Relaxed structures: Fm-3m Rh2P(100) on P4/nmm Bi2OS2(001)

1 cell of Rh2P(100) on 1 of Bi2OS2(001), with [01-1] along [100]; the film is strained by +1.6% and +1.6% in the plane and −0.4% along its normal. The learned potential PET-MAD placed the film on the substrate, for up to three pairs of terminations. DFT then relaxed up to 6 Å on each side of the interface, with the rest of the substrate held and the rest of the film rigid, and the same atoms of each slab alone.

The interface (8 Bi, 4 O, 5 P, 10 Rh and 8 S atoms), relaxed in r2SCAN+rVV10:
35
Lattice="3.9508 0 0 0 3.9508 0 0 0 53.76" pbc="T T F"
S 0.004 1.98 7.4
Bi 1.967 0.002 7.743
S 1.976 0.002 10.229
Bi 0 1.975 11.563
O 0 0 12.818
O 1.975 1.975 12.818
Bi 1.975 0 14.073
S 0 1.975 15.425
Bi 0 1.975 17.928
S 1.975 0 18.29
S 0 1.975 21.267
Bi 1.975 0 21.628
S 1.975 0 24.132
Bi 0 1.975 25.483
O 0 0 26.738
O 1.975 1.975 26.738
Bi 1.975 0 27.993
S 3.947 1.962 29.528
Bi 3.938 0 31.52
S 1.957 1.956 32.911
Rh 3.931 1.95 34.139
Rh 1.955 3.928 34.22
P 3.929 3.926 35.635
Rh 3.928 1.95 36.922
Rh 1.952 3.926 36.956
P 1.951 1.949 38.305
Rh 3.925 1.949 39.659
Rh 1.95 3.924 39.659
P 3.925 3.924 41.028
Rh 3.923 1.947 42.382
Rh 1.948 3.923 42.382
P 1.947 1.95 43.723
Rh 3.923 1.951 45.113
Rh 1.948 3.926 45.112
P 3.923 3.926 46.278

The strained slab of Fm-3m Rh2P(100) alone (5 P and 10 Rh atoms), relaxed in r2SCAN+rVV10:
15
Lattice="3.9508 0 0 0 3.9508 0 0 0 25.6" pbc="T T F"
Rh 3.926 1.95 6.796
Rh 1.948 3.929 6.796
P 3.921 3.924 8.057
Rh 3.918 1.946 9.443
Rh 1.943 3.921 9.443
P 1.941 1.945 10.807
Rh 3.916 1.945 12.155
Rh 1.941 3.92 12.155
P 3.916 3.92 13.523
Rh 3.914 1.943 14.878
Rh 1.939 3.918 14.878
P 1.938 1.945 16.219
Rh 3.914 1.947 17.608
Rh 1.939 3.922 17.608
P 3.914 3.922 18.774
